Relaxed structures: bilayer CsHg5Cl11

The layers stand free in vacuum.

One layer alone (11 Cl, 1 Cs and 5 Hg atoms), relaxed in r2SCAN+rVV10:
17
Lattice="6.6996 -0.111 0 -0.9168 9.9595 0 0 0 29.16" pbc="T T F"
Cl 4.449 4.138 14.955
Cl 1.334 5.71 14.955
Hg 6.302 3.025 15.772
Hg -0.519 6.823 15.772
Cl 1.486 1.877 16.228
Cl 4.296 7.971 16.228
Hg 0 0 18.106
Cl 4.887 1.395 18.103
Cs 2.891 4.924 18.104
Cl -0.458 4.98 18.11
Cl 0.895 8.454 18.103
Cl 1.479 1.869 19.991
Cl 4.304 7.979 19.991
Hg 6.299 3.024 20.446
Hg -0.516 6.825 20.446
Cl 4.448 4.141 21.262
Cl 1.335 5.708 21.262
